Relaxed structures from a DFT study of these cases:
- HfCl4 adsorbed on a full inhibitor layer of diethyl sulfide (bound by Et2S → C2H5S* + C2H5*; 2.7 per nm²) on bare W(110)
- the reaction [C2H5S]* + HfCl4 → Cl* + [C2H5S]HfCl3* at a full inhibitor layer of diethyl sulfide (bound by Et2S → C2H5S* + C2H5*; 2.7 per nm²) on bare W(110)
- the reaction HfCl4 → HfCl3* + Cl* at a full inhibitor layer of diethyl sulfide (bound by Et2S → C2H5S* + C2H5*; 2.7 per nm²) on bare W(110)
- HfCl4 adsorbed on a full inhibitor layer of diethyl sulfide (bound by Et2S → C2H5S* + C2H5*; 2.7 per nm²), less one molecule per cell, on bare W(110)
- the reaction HfCl4 → HfCl3* + Cl* at a full inhibitor layer of diethyl sulfide (bound by Et2S → C2H5S* + C2H5*; 2.7 per nm²), less one molecule per cell, on bare W(110)

They can include metastable forms and reference structures, such as a clean host or a free molecule. Learned potentials proposed many of the starting structures, and made any amorphous part.

A slab (C16H40S4W84), relaxed in r2SCAN+rVV10 with the first 42 atoms held:
144
Lattice="12.9382 0 0 -5.9863 11.47 0 0 0 25" pbc="T T F"
W 3.862 0.273 6
W 11.586 0.819 6
W 6.373 1.365 6
W 1.159 1.912 6
W 8.883 2.458 6
W 3.669 3.004 6
W -1.545 3.55 6
W 6.179 4.096 6
W 0.965 4.643 6
W 8.69 5.189 6
W 3.476 5.735 6
W -1.738 6.281 6
W 5.986 6.827 6
W 0.772 7.374 6
W 8.497 7.92 6
W 3.283 8.466 6
W -1.931 9.012 6
W 5.793 9.558 6
W 0.579 10.104 6
W -4.635 10.651 6
W 3.09 11.197 6
W 0 0 8.235
W 7.724 0.546 8.235
W 2.51 1.092 8.235
W 10.235 1.639 8.235
W 5.021 2.185 8.235
W -0.193 2.731 8.235
W 7.531 3.277 8.235
W 2.317 3.823 8.235
W 10.042 4.37 8.235
W 4.828 4.916 8.235
W -0.386 5.462 8.235
W 7.338 6.008 8.235
W 2.124 6.554 8.235
W -3.09 7.101 8.235
W 4.635 7.647 8.235
W -0.579 8.193 8.235
W 7.145 8.739 8.235
W 1.931 9.285 8.235
W -3.283 9.832 8.235
W 4.441 10.378 8.235
W -0.772 10.924 8.235
W 3.869 0.274 10.479
W 11.583 0.819 10.468
W 6.366 1.357 10.477
W 1.156 1.901 10.474
W 8.875 2.466 10.468
W 3.658 3.009 10.456
W -1.554 3.549 10.467
W 6.187 4.089 10.459
W 0.983 4.64 10.459
W 8.69 5.184 10.484
W 3.473 5.737 10.473
W -1.747 6.282 10.469
W 5.993 6.822 10.483
W 0.759 7.372 10.455
W 8.492 7.923 10.486
W 3.27 8.457 10.491
W -1.942 9.031 10.466
W 5.802 9.56 10.477
W 0.59 10.108 10.47
W -4.632 10.64 10.457
W 3.096 11.191 10.46
W 7.674 0.528 12.611
W 2.463 1.12 12.635
W 4.993 2.202 12.646
W -0.161 2.733 12.637
W 4.803 4.908 12.62
W -0.385 5.417 12.642
W -3 7.097 12.648
W 4.632 7.715 12.635
W -0.539 8.197 12.572
W 6.954 11.399 12.648
W 10.283 1.646 12.666
W 7.551 3.324 12.667
W 2.275 3.79 12.687
W 10.007 4.287 12.7
W 7.325 6.021 12.69
W 2.069 6.519 12.728
W 7.185 8.706 12.704
W 1.908 9.321 12.711
W -3.244 9.835 12.68
W 4.415 10.322 12.657
W -0.863 10.922 12.753
S 11.285 0.266 14.413
S 6.669 1.82 14.402
C 1.525 2.554 14.434
S -1.974 5.668 14.432
S 3.847 6.245 14.399
C 0.985 8.1 14.417
H 1.868 1.477 14.606
H 0.406 2.439 14.628
C 7.271 7.263 14.636
H -0.11 8.03 14.657
H 6.697 8.245 14.683
H -2.95 9.873 14.673
H 2.289 9.939 14.662
C -1.876 10.28 14.703
H 1.324 7.092 14.755
H 6.461 6.585 14.944
H -1.384 9.398 15.133
C 1.628 9.205 15.242
H 3.798 0.868 15.416
H -3.751 7.901 15.474
H 3.121 3.446 15.607
C 2.035 3.331 15.66
H 1.581 4.325 15.691
H 0.875 9.843 15.707
H 7.047 4.433 15.824
C 8.31 7.314 15.752
C -1.923 11.353 15.803
H 8.648 6.306 15.996
H 2.317 8.812 15.991
H -1.25 4.185 16.126
H 8.158 2.244 16.21
C 7.069 2.311 16.161
C -1.844 5.098 16.202
H 4.487 8.428 16.219
C 4.998 11.462 16.227
H 5.478 3.755 16.253
C 3.689 6.421 16.267
H 3.943 11.191 16.313
H -0.937 11.447 16.268
H 2.624 6.598 16.43
C 6.55 3.697 16.461
H 10.086 4.841 16.533
H 5.62 10.608 16.503
H 10.737 2.089 16.632
H 1.795 2.808 16.594
H -2.633 11.088 16.596
H 3.939 5.441 16.671
H -0.188 6.39 16.686
H 7.89 7.757 16.666
H 6.624 1.546 16.8
C 4.552 7.527 16.836
H -0.557 1.498 16.896
H 5.599 7.231 16.88
C 11.323 1.246 17.004
C -1.187 6.155 17.061
H -1.772 7.077 17.07
H 6.718 3.956 17.51
H 4.222 7.774 17.849
H 11.109 1.118 18.069
H -1.087 5.802 18.091

A slab (C16H40S4W84), relaxed in r2SCAN+rVV10 with the first 42 atoms held:
144
Lattice="12.9382 0 0 -5.9863 11.47 0 0 0 25" pbc="T T F"
W 3.862 0.273 6
W 11.586 0.819 6
W 6.373 1.365 6
W 1.159 1.912 6
W 8.883 2.458 6
W 3.669 3.004 6
W -1.545 3.55 6
W 6.179 4.096 6
W 0.965 4.643 6
W 8.69 5.189 6
W 3.476 5.735 6
W -1.738 6.281 6
W 5.986 6.827 6
W 0.772 7.374 6
W 8.497 7.92 6
W 3.283 8.466 6
W -1.931 9.012 6
W 5.793 9.558 6
W 0.579 10.104 6
W -4.635 10.651 6
W 3.09 11.197 6
W 0 0 8.235
W 7.724 0.546 8.235
W 2.51 1.092 8.235
W 10.235 1.639 8.235
W 5.021 2.185 8.235
W -0.193 2.731 8.235
W 7.531 3.277 8.235
W 2.317 3.823 8.235
W 10.042 4.37 8.235
W 4.828 4.916 8.235
W -0.386 5.462 8.235
W 7.338 6.008 8.235
W 2.124 6.554 8.235
W -3.09 7.101 8.235
W 4.635 7.647 8.235
W -0.579 8.193 8.235
W 7.145 8.739 8.235
W 1.931 9.285 8.235
W -3.283 9.832 8.235
W 4.441 10.378 8.235
W -0.772 10.924 8.235
W 3.075 11.181 10.45
W 3.861 0.268 10.472
W 11.575 0.816 10.469
W 6.365 1.361 10.477
W 1.157 1.9 10.47
W 8.883 2.455 10.476
W 3.662 3.008 10.461
W -1.545 3.55 10.458
W 6.184 4.088 10.463
W 0.981 4.638 10.464
W 8.692 5.186 10.476
W 3.475 5.737 10.48
W -1.735 6.28 10.464
W 5.999 6.836 10.491
W 0.771 7.368 10.456
W 8.494 7.927 10.487
W 3.272 8.46 10.492
W -1.951 9.02 10.46
W 5.793 9.562 10.479
W 0.586 10.105 10.471
W -4.65 10.634 10.48
W 7.689 0.544 12.644
W 2.467 1.103 12.629
W 10.262 1.653 12.601
W -0.197 2.671 12.64
W 4.8 4.897 12.642
W -0.377 5.425 12.642
W -2.987 7.106 12.62
W 4.622 7.666 12.631
W -0.526 8.187 12.573
W 6.948 11.417 12.647
W 5.003 2.203 12.661
W 7.552 3.319 12.662
W 2.272 3.786 12.666
W 10.007 4.303 12.68
W 7.328 5.992 12.662
W 2.085 6.511 12.74
W 1.911 9.318 12.705
W -3.211 9.83 12.726
W 4.431 10.337 12.655
W -0.829 10.936 12.655
W 7.192 8.662 12.791
C 1.514 2.554 14.399
S -2.015 5.695 14.418
C 0.958 8.153 14.445
S 6.669 1.873 14.452
S 3.847 6.216 14.46
H 1.868 1.491 14.584
H 0.387 2.423 14.586
H 2.315 9.967 14.632
S 5.941 10.239 14.568
H 7.302 6.161 14.695
C 7.225 7.302 14.687
H -0.14 8.136 14.688
C -2.068 10.298 14.682
H -0.947 10.496 14.685
H 1.278 7.15 14.797
H -2.082 9.261 15.044
H 6.224 7.445 15.087
C 1.654 9.25 15.236
H 10.571 1.329 15.4
H -3.684 7.593 15.459
H 3.565 0.79 15.559
C 1.998 3.349 15.623
H 3.084 3.469 15.596
H 1.539 4.34 15.628
H 0.944 9.918 15.725
H 0.004 0.609 15.824
C 8.219 7.771 15.753
C -2.629 11.21 15.776
H 8.115 8.845 15.924
H -3.711 11.083 15.871
H 2.357 8.843 15.964
C 6.116 11.417 16.037
C 7.125 2.616 16.107
H 8.213 2.707 16.085
H 6.68 3.614 16.099
H -1.854 4.102 16.184
C -2.183 5.144 16.188
C 4.153 6.781 16.234
H 4.279 7.864 16.175
C 10.818 0.707 16.27
H 9.978 0.029 16.446
H 9.687 5.184 16.41
H 5.113 6.332 16.495
H 1.733 2.838 16.558
H 8.04 7.263 16.712
H -0.3 5.987 16.809
H -2.181 10.98 16.752
H 2.079 6.733 16.869
H 6.376 10.773 16.88
H -1.684 7.064 17.045
H 10.918 1.367 17.138
C -1.353 6.024 17.098
H 7.046 0.744 17.18
H 5.533 1.656 17.207
C 6.62 1.748 17.24
C 3.055 6.36 17.185
H 2.994 5.276 17.266
H -1.433 5.694 18.136
H 6.898 2.175 18.207
H 3.259 6.764 18.181

A slab (C16Cl4H40HfS4W84), relaxed in r2SCAN+rVV10 with the first 42 atoms held:
149
Lattice="12.9382 0 0 -5.9863 11.47 0 0 0 27.5" pbc="T T F"
W 3.862 0.273 6
W 11.586 0.819 6
W 6.373 1.365 6
W 1.159 1.912 6
W 8.883 2.458 6
W 3.669 3.004 6
W -1.545 3.55 6
W 6.179 4.096 6
W 0.965 4.643 6
W 8.69 5.189 6
W 3.476 5.735 6
W -1.738 6.281 6
W 5.986 6.827 6
W 0.772 7.374 6
W 8.497 7.92 6
W 3.283 8.466 6
W -1.931 9.012 6
W 5.793 9.558 6
W 0.579 10.104 6
W -4.635 10.651 6
W 3.09 11.197 6
W 0 0 8.235
W 7.724 0.546 8.235
W 2.51 1.092 8.235
W 10.235 1.639 8.235
W 5.021 2.185 8.235
W -0.193 2.731 8.235
W 7.531 3.277 8.235
W 2.317 3.823 8.235
W 10.042 4.37 8.235
W 4.828 4.916 8.235
W -0.386 5.462 8.235
W 7.338 6.008 8.235
W 2.124 6.554 8.235
W -3.09 7.101 8.235
W 4.635 7.647 8.235
W -0.579 8.193 8.235
W 7.145 8.739 8.235
W 1.931 9.285 8.235
W -3.283 9.832 8.235
W 4.441 10.378 8.235
W -0.772 10.924 8.235
W -1.749 6.275 10.45
W 0.772 7.368 10.44
W -1.948 9.03 10.447
W 3.876 0.27 10.476
W 11.581 0.818 10.481
W 6.362 1.372 10.479
W 1.161 1.898 10.468
W 8.896 2.467 10.497
W 3.663 3.006 10.473
W -1.552 3.55 10.483
W 6.191 4.086 10.476
W 0.985 4.627 10.465
W 8.69 5.186 10.483
W 3.475 5.732 10.469
W 5.995 6.832 10.466
W 8.489 7.931 10.475
W 3.267 8.469 10.494
W 5.798 9.572 10.472
W 0.585 10.109 10.476
W -4.631 10.641 10.452
W 3.076 11.178 10.458
W -0.531 8.2 12.526
W 7.72 0.527 12.646
W 2.482 1.098 12.614
W 10.164 1.571 12.612
W 4.777 4.932 12.602
W -0.378 5.444 12.606
W -2.99 7.117 12.604
W 4.645 7.715 12.604
W 6.968 11.399 12.643
W 5.021 2.187 12.693
W -0.192 2.729 12.676
W 7.522 3.349 12.728
W 2.25 3.774 12.683
W 7.32 6.033 12.661
W 2.081 6.531 12.732
W 7.216 8.668 12.697
W 1.923 9.306 12.733
W -3.199 9.833 12.707
W 4.461 10.324 12.72
W -0.793 10.96 12.717
W 10.023 4.357 12.786
C 0.89 7.976 14.335
C 1.549 2.469 14.408
S -1.911 5.876 14.424
S 3.873 6.347 14.409
Cl 11.03 2.752 14.54
H 2.06 1.474 14.598
H 1.15 6.914 14.626
C 7.172 7.272 14.632
H -0.21 7.979 14.572
H 0.514 2.17 14.681
H 6.705 6.253 14.716
C -2.094 10.216 14.667
H -1.007 10.551 14.745
S 5.783 11.142 14.701
S 6.251 2.673 14.758
H 2.42 9.529 14.8
H 6.298 7.891 14.88
H -2.008 9.172 14.995
H 2.828 4.091 15.172
C 1.568 8.943 15.266
C 2.017 3.435 15.503
H 4.866 4.425 15.52
Hf 7.92 0.893 15.569
H -4.022 8.211 15.566
H -3.907 10.94 15.62
H 3.447 0.594 15.724
C 8.223 7.383 15.731
H 0.864 9.658 15.686
H 1.188 4.071 15.815
H 8.81 6.469 15.767
H 7.345 9.649 15.773
C -2.827 11.011 15.75
C 5.436 3.686 16.076
H 3.999 8.001 16.139
H 2.081 8.45 16.088
C 6.451 10.158 16.117
C 4.097 6.916 16.182
H -1.131 4.685 16.336
C -1.842 5.508 16.259
H 2.4 2.888 16.372
H 5.134 6.671 16.415
H 5.696 9.426 16.406
H 4.743 2.963 16.514
H 10.114 5.137 16.549
H 7.082 4.947 16.719
H -0.41 7.063 16.739
H 7.759 7.522 16.716
H -2.575 10.641 16.75
Cl 8.953 2.671 16.762
H 2.089 6.402 16.824
H 0.526 0.407 16.936
H -2.098 7.559 16.911
Cl 3.311 10.844 16.862
Cl 6.086 0.29 16.985
C -1.404 6.727 17.041
C 6.294 4.323 17.145
C 3.125 6.268 17.142
H 3.308 5.198 17.242
C 6.756 11.12 17.25
H 11.837 0.156 17.586
H 6.761 3.581 17.787
H 5.655 4.951 17.773
H -1.365 6.484 18.105
H 3.232 6.726 18.129
H 7.187 10.576 18.095

A slab (C14ClH35S3W84), relaxed in r2SCAN+rVV10 with the first 42 atoms held:
137
Lattice="12.9382 0 0 -5.9863 11.47 0 0 0 27.5" pbc="T T F"
W 3.862 0.273 6
W 11.586 0.819 6
W 6.373 1.365 6
W 1.159 1.912 6
W 8.883 2.458 6
W 3.669 3.004 6
W -1.545 3.55 6
W 6.179 4.096 6
W 0.965 4.643 6
W 8.69 5.189 6
W 3.476 5.735 6
W -1.738 6.281 6
W 5.986 6.827 6
W 0.772 7.374 6
W 8.497 7.92 6
W 3.283 8.466 6
W -1.931 9.012 6
W 5.793 9.558 6
W 0.579 10.104 6
W -4.635 10.651 6
W 3.09 11.197 6
W 0 0 8.235
W 7.724 0.546 8.235
W 2.51 1.092 8.235
W 10.235 1.639 8.235
W 5.021 2.185 8.235
W -0.193 2.731 8.235
W 7.531 3.277 8.235
W 2.317 3.823 8.235
W 10.042 4.37 8.235
W 4.828 4.916 8.235
W -0.386 5.462 8.235
W 7.338 6.008 8.235
W 2.124 6.554 8.235
W -3.09 7.101 8.235
W 4.635 7.647 8.235
W -0.579 8.193 8.235
W 7.145 8.739 8.235
W 1.931 9.285 8.235
W -3.283 9.832 8.235
W 4.441 10.378 8.235
W -0.772 10.924 8.235
W 6.184 4.1 10.449
W 3.859 0.262 10.47
W 11.578 0.817 10.468
W 6.367 1.363 10.475
W 1.157 1.896 10.471
W 8.879 2.483 10.476
W 3.681 3.003 10.477
W -1.565 3.545 10.487
W 0.979 4.627 10.45
W 8.699 5.188 10.488
W 3.474 5.734 10.481
W -1.739 6.277 10.459
W 5.987 6.824 10.485
W 0.766 7.373 10.463
W 8.491 7.934 10.459
W 3.277 8.46 10.495
W -1.943 9.021 10.468
W 5.79 9.561 10.472
W 0.581 10.098 10.475
W -4.633 10.641 10.451
W 3.083 11.205 10.483
W 7.644 0.513 12.585
W 2.468 1.124 12.639
W 5.022 2.203 12.621
W -0.158 2.733 12.625
W 7.522 3.284 12.645
W -0.358 5.425 12.641
W 7.322 6.024 12.635
W -3.025 7.12 12.604
W -0.522 8.191 12.6
W 6.944 11.41 12.625
W 10.262 1.62 12.744
W 2.294 3.772 12.681
W 10.048 4.375 12.735
W 4.817 4.87 12.664
W 2.118 6.483 12.668
W 4.639 7.659 12.672
W 7.192 8.697 12.672
W 1.875 9.301 12.736
W -3.239 9.832 12.713
W 4.387 10.286 12.652
W -0.842 10.966 12.68
S 11.29 0.15 14.411
C 1.5 2.567 14.418
S -1.942 5.917 14.422
S 3.767 6.168 14.46
H 1.81 1.493 14.6
H 0.366 2.477 14.586
C 7.001 7.488 14.6
C 0.867 8.31 14.566
Cl 9.092 3 14.651
H 7.172 6.36 14.677
H 2.354 10.004 14.659
C -2.125 10.321 14.677
H -1.005 10.546 14.685
H -0.217 8.335 14.816
H 1.202 7.324 14.905
H 5.973 7.567 14.957
H -2.125 9.286 15.045
C 1.598 9.421 15.297
H -3.98 7.957 15.445
H 3.535 0.807 15.571
C 1.971 3.347 15.655
H 3.059 3.446 15.656
H 1.532 4.346 15.652
C 7.903 8.115 15.671
H 7.745 9.196 15.721
H 0.931 10.192 15.68
C -2.687 11.23 15.774
H -3.773 11.129 15.853
H 4.11 7.895 16.112
H 2.228 9.029 16.099
C 10.96 0.113 16.236
C -2.225 5.529 16.224
C 4.057 6.809 16.214
H 9.887 0.288 16.339
H -1.826 4.524 16.37
H 9.63 5.509 16.358
H 5.043 6.428 16.483
H 11.558 2.156 16.566
H 1.673 2.841 16.582
H 5.212 10.566 16.555
H 7.689 7.699 16.667
H -0.077 0.978 16.777
H -2.256 10.981 16.752
C 11.797 1.159 16.941
H -0.464 6.58 16.898
H 1.994 6.677 16.863
H -1.935 7.563 16.898
C -1.539 6.563 17.091
C 2.988 6.363 17.186
H 2.981 5.28 17.301
H 11.608 1.14 18.017
H -1.691 6.337 18.149
H 3.176 6.805 18.169

A slab (C16Cl4H40HfS4W84), relaxed in r2SCAN+rVV10 with the first 42 atoms held:
149
Lattice="12.9382 0 0 -5.9863 11.47 0 0 0 27.5" pbc="T T F"
W 3.862 0.273 6
W 11.586 0.819 6
W 6.373 1.365 6
W 1.159 1.912 6
W 8.883 2.458 6
W 3.669 3.004 6
W -1.545 3.55 6
W 6.179 4.096 6
W 0.965 4.643 6
W 8.69 5.189 6
W 3.476 5.735 6
W -1.738 6.281 6
W 5.986 6.827 6
W 0.772 7.374 6
W 8.497 7.92 6
W 3.283 8.466 6
W -1.931 9.012 6
W 5.793 9.558 6
W 0.579 10.104 6
W -4.635 10.651 6
W 3.09 11.197 6
W 0 0 8.235
W 7.724 0.546 8.235
W 2.51 1.092 8.235
W 10.235 1.639 8.235
W 5.021 2.185 8.235
W -0.193 2.731 8.235
W 7.531 3.277 8.235
W 2.317 3.823 8.235
W 10.042 4.37 8.235
W 4.828 4.916 8.235
W -0.386 5.462 8.235
W 7.338 6.008 8.235
W 2.124 6.554 8.235
W -3.09 7.101 8.235
W 4.635 7.647 8.235
W -0.579 8.193 8.235
W 7.145 8.739 8.235
W 1.931 9.285 8.235
W -3.283 9.832 8.235
W 4.441 10.378 8.235
W -0.772 10.924 8.235
W 0.768 7.364 10.442
W 3.87 0.272 10.474
W 11.575 0.825 10.482
W 6.363 1.371 10.477
W 1.162 1.907 10.469
W 8.89 2.457 10.479
W 3.667 3.006 10.467
W -1.545 3.542 10.487
W 6.188 4.089 10.466
W 0.98 4.628 10.464
W 8.69 5.173 10.483
W 3.474 5.736 10.463
W -1.742 6.274 10.453
W 6.006 6.839 10.475
W 8.498 7.917 10.467
W 3.268 8.465 10.489
W -1.952 9.025 10.454
W 5.793 9.567 10.483
W 0.581 10.106 10.471
W -4.641 10.627 10.476
W 3.082 11.184 10.461
W -0.534 8.192 12.529
W 7.729 0.529 12.635
W 2.491 1.106 12.631
W 4.775 4.928 12.601
W -0.403 5.416 12.632
W -2.999 7.114 12.616
W 4.615 7.679 12.605
W -5.932 11.463 12.605
W 10.182 1.601 12.657
W 5.019 2.196 12.682
W -0.196 2.708 12.716
W 7.52 3.327 12.718
W 2.266 3.787 12.658
W 9.976 4.357 12.698
W 7.307 6.023 12.655
W 2.069 6.513 12.733
W 1.922 9.295 12.721
W -3.185 9.835 12.71
W 4.459 10.335 12.69
W -0.781 10.963 12.705
W 7.188 8.669 12.788
C 0.916 7.981 14.328
C 1.682 2.555 14.441
S -1.961 5.768 14.427
S 3.843 6.304 14.438
S 6.231 10.223 14.471
H 2.14 1.527 14.606
H 6.883 6.081 14.632
H 1.172 6.918 14.624
H -0.18 8.001 14.588
H 0.631 2.33 14.709
C 7.148 7.19 14.669
H 2.433 9.613 14.674
C -2.036 10.239 14.657
H -0.923 10.47 14.717
Cl 11.203 2.341 14.763
S 6.257 2.687 14.762
H 6.196 7.569 15.033
H -2.035 9.189 14.984
C 1.648 8.96 15.2
Hf 8.077 1.04 15.507
H 3.255 3.646 15.491
C 2.198 3.414 15.604
H 1.64 4.351 15.647
H 5.108 4.592 15.565
H -4.044 8.151 15.587
H 3.66 0.662 15.686
H 0.976 9.649 15.699
H -3.758 11.09 15.661
C -2.673 11.099 15.749
H 8.801 6.417 15.822
C 8.203 7.324 15.768
H 2.276 8.477 15.941
C 5.861 3.966 16.034
H 6.778 4.541 16.165
C 4.11 6.89 16.218
H 4.132 7.979 16.156
H 0.586 0.836 16.267
H -1.067 4.6 16.291
C -1.79 5.416 16.252
H 7.691 9.771 16.263
C 6.742 10.3 16.272
H 5.111 6.537 16.47
H 2.065 2.891 16.559
H 10.187 5.038 16.593
Cl 3.613 10.991 16.589
H -0.354 6.989 16.658
H -2.406 10.735 16.747
H 7.74 7.473 16.751
H 5.999 9.697 16.795
Cl 6.348 0.134 16.896
C -0.078 0.212 16.865
Cl 8.799 2.871 16.865
H 2.056 6.603 16.872
H -2.038 7.47 16.893
H 11.898 0.709 16.955
C -1.331 6.646 17.003
H 4.533 2.712 17.213
C 3.074 6.359 17.183
C 5.389 3.375 17.347
H 3.143 5.278 17.287
H 6.178 2.809 17.836
H 0.36 0.118 17.863
H 5.093 4.189 18.016
H -1.247 6.414 18.067
H 3.236 6.808 18.166

A slab (C12Cl4H30HfS3W84), relaxed in r2SCAN+rVV10 with the first 42 atoms held:
134
Lattice="12.9382 0 0 -5.9863 11.47 0 0 0 27.5" pbc="T T F"
W 3.862 0.273 6
W 11.586 0.819 6
W 6.373 1.365 6
W 1.159 1.912 6
W 8.883 2.458 6
W 3.669 3.004 6
W -1.545 3.55 6
W 6.179 4.096 6
W 0.965 4.643 6
W 8.69 5.189 6
W 3.476 5.735 6
W -1.738 6.281 6
W 5.986 6.827 6
W 0.772 7.374 6
W 8.497 7.92 6
W 3.283 8.466 6
W -1.931 9.012 6
W 5.793 9.558 6
W 0.579 10.104 6
W -4.635 10.651 6
W 3.09 11.197 6
W 0 0 8.235
W 7.724 0.546 8.235
W 2.51 1.092 8.235
W 10.235 1.639 8.235
W 5.021 2.185 8.235
W -0.193 2.731 8.235
W 7.531 3.277 8.235
W 2.317 3.823 8.235
W 10.042 4.37 8.235
W 4.828 4.916 8.235
W -0.386 5.462 8.235
W 7.338 6.008 8.235
W 2.124 6.554 8.235
W -3.09 7.101 8.235
W 4.635 7.647 8.235
W -0.579 8.193 8.235
W 7.145 8.739 8.235
W 1.931 9.285 8.235
W -3.283 9.832 8.235
W 4.441 10.378 8.235
W -0.772 10.924 8.235
W 3.653 3.034 10.438
W -4.623 10.634 10.436
W 3.116 11.184 10.447
W 3.864 0.275 10.474
W 11.584 0.816 10.459
W 6.365 1.353 10.452
W 1.152 1.91 10.474
W 8.86 2.475 10.458
W -1.546 3.542 10.487
W 6.178 4.1 10.476
W 0.973 4.648 10.472
W 8.69 5.183 10.482
W 3.469 5.735 10.495
W -1.737 6.277 10.471
W 5.977 6.822 10.498
W 0.769 7.376 10.474
W 8.487 7.925 10.462
W 3.281 8.457 10.497
W -1.934 9.025 10.477
W 5.797 9.545 10.491
W 0.586 10.11 10.472
W 0.032 0 12.598
W 7.723 0.539 12.572
W 2.488 1.099 12.583
W 4.976 2.187 12.557
W -0.219 2.737 12.631
W 7.314 5.98 12.638
W -0.519 8.207 12.59
W 10.222 1.655 12.657
W 7.519 3.287 12.675
W 2.295 3.829 12.709
W 9.982 4.306 12.712
W 4.805 4.859 12.735
W -0.423 5.405 12.655
W -3.013 7.107 12.652
W 4.645 7.618 12.718
W 7.186 8.728 12.676
W 1.943 9.329 12.696
W -3.201 9.799 12.658
W 4.448 10.346 12.661
W 2.111 6.557 12.783
W -0.845 10.965 12.794
S 6.392 1.412 14.342
C 1.011 8.174 14.327
S 11.401 0.433 14.367
S -2.088 5.758 14.438
C 6.452 7.458 14.354
H 1.476 7.115 14.586
H 7.491 9.439 14.623
H 6.884 6.465 14.677
H 5.369 7.342 14.669
H -0.042 7.974 14.667
H -2.835 9.508 14.659
H 2.367 9.925 14.667
C -2.053 10.34 14.696
Cl 2.139 3.121 15.15
Cl 5.17 4.535 15.241
C 7.05 8.562 15.209
C 1.658 9.216 15.217
H -1.277 9.76 15.213
H 2.407 0.307 15.252
Hf 2.914 5.502 15.323
C -2.617 11.41 15.629
H 4.02 0.808 15.719
H 0.907 9.866 15.663
H 7.884 8.204 15.813
H 6.28 9.026 15.827
H 2.304 8.767 15.972
H 8.704 1.343 16.092
C 11.489 0.609 16.223
C 6.562 1.479 16.203
H -0.446 2.525 16.208
H 10.728 2.622 16.186
H 8.094 2.992 16.193
C -2.491 5.668 16.25
H 9.422 5.29 16.28
H -2.963 7.77 16.392
H 12.371 0.039 16.518
H 5.765 2.14 16.543
H 10.594 0.117 16.608
H 6.368 0.463 16.551
C 7.942 1.973 16.558
C 11.577 2.071 16.595
H -2.798 11.015 16.637
H -1.802 4.933 16.666
Cl 3.975 7.184 16.737
Cl 0.979 5.695 16.764
C -2.343 7.027 16.897
H -1.304 7.359 16.866
H 8.087 1.961 17.641
H 11.577 2.182 17.683
H -2.65 6.975 17.944

A slab (C12Cl4H30HfS3W84), relaxed in r2SCAN+rVV10 with the first 42 atoms held:
134
Lattice="12.9382 0 0 -5.9863 11.47 0 0 0 27.5" pbc="T T F"
W 3.862 0.273 6
W 11.586 0.819 6
W 6.373 1.365 6
W 1.159 1.912 6
W 8.883 2.458 6
W 3.669 3.004 6
W -1.545 3.55 6
W 6.179 4.096 6
W 0.965 4.643 6
W 8.69 5.189 6
W 3.476 5.735 6
W -1.738 6.281 6
W 5.986 6.827 6
W 0.772 7.374 6
W 8.497 7.92 6
W 3.283 8.466 6
W -1.931 9.012 6
W 5.793 9.558 6
W 0.579 10.104 6
W -4.635 10.651 6
W 3.09 11.197 6
W 0 0 8.235
W 7.724 0.546 8.235
W 2.51 1.092 8.235
W 10.235 1.639 8.235
W 5.021 2.185 8.235
W -0.193 2.731 8.235
W 7.531 3.277 8.235
W 2.317 3.823 8.235
W 10.042 4.37 8.235
W 4.828 4.916 8.235
W -0.386 5.462 8.235
W 7.338 6.008 8.235
W 2.124 6.554 8.235
W -3.09 7.101 8.235
W 4.635 7.647 8.235
W -0.579 8.193 8.235
W 7.145 8.739 8.235
W 1.931 9.285 8.235
W -3.283 9.832 8.235
W 4.441 10.378 8.235
W -0.772 10.924 8.235
W 3.655 3.032 10.44
W -4.626 10.636 10.438
W 3.117 11.188 10.444
W 3.863 0.276 10.477
W 11.584 0.813 10.462
W 6.367 1.354 10.457
W 1.154 1.91 10.474
W 8.861 2.472 10.46
W -1.546 3.542 10.484
W 6.177 4.099 10.476
W 0.974 4.649 10.469
W 8.691 5.183 10.479
W 3.47 5.735 10.496
W -1.738 6.278 10.47
W 5.979 6.822 10.497
W 0.765 7.371 10.471
W 8.487 7.927 10.462
W 3.282 8.457 10.489
W -1.933 9.025 10.477
W 5.797 9.545 10.49
W 0.59 10.112 10.47
W 0.025 0.003 12.605
W 7.719 0.511 12.59
W 2.485 1.101 12.587
W 4.976 2.177 12.564
W -0.215 2.745 12.625
W 7.314 5.98 12.635
W -0.515 8.205 12.597
W 10.231 1.653 12.655
W 7.524 3.282 12.676
W 2.296 3.834 12.707
W 9.988 4.303 12.711
W 4.804 4.86 12.731
W -0.42 5.41 12.657
W -3.013 7.108 12.651
W 4.643 7.626 12.715
W 7.185 8.729 12.678
W 1.93 9.327 12.657
W -3.209 9.8 12.66
W 4.423 10.331 12.67
W 2.108 6.563 12.773
W -0.851 10.95 12.789
S 6.502 1.577 14.346
C 6.453 7.449 14.35
S 11.352 0.377 14.368
S -2.092 5.759 14.436
C 1.024 8.238 14.358
H 1.511 7.166 14.572
H -0.04 7.943 14.609
H 7.478 9.437 14.633
H 6.888 6.455 14.667
H 5.373 7.329 14.668
H -2.86 9.551 14.661
C -2.036 10.343 14.692
Cl 2.14 3.127 15.142
Cl 5.143 4.557 15.243
C 7.053 8.548 15.211
H -1.284 9.725 15.198
H 2.495 0.372 15.282
Hf 2.886 5.521 15.32
H 2.496 9.524 15.357
C 1.484 9.135 15.518
H 0.805 9.983 15.601
C -2.542 11.428 15.641
H 4.137 0.793 15.733
H 7.895 8.19 15.803
H 6.283 8.995 15.842
H 8.843 2.067 15.986
H 11.041 2.665 16.142
C 11.323 0.533 16.222
C 6.736 1.681 16.2
H 7.86 3.514 16.187
H -0.213 2.176 16.336
H 9.424 5.343 16.291
C -2.483 5.699 16.251
H -2.918 7.811 16.37
H 10.308 0.253 16.512
H 6.798 0.644 16.534
C 7.979 2.478 16.511
H 1.499 8.576 16.458
C 11.699 1.94 16.625
H 5.825 2.141 16.584
H -2.728 11.027 16.646
H 6.037 11.252 16.591
H -1.808 4.956 16.674
Cl 3.924 7.246 16.678
Cl 0.962 5.676 16.776
H -1.262 7.378 16.836
C -2.306 7.063 16.879
H 8.178 2.466 17.586
H 11.614 2.057 17.708
H -2.604 7.03 17.93
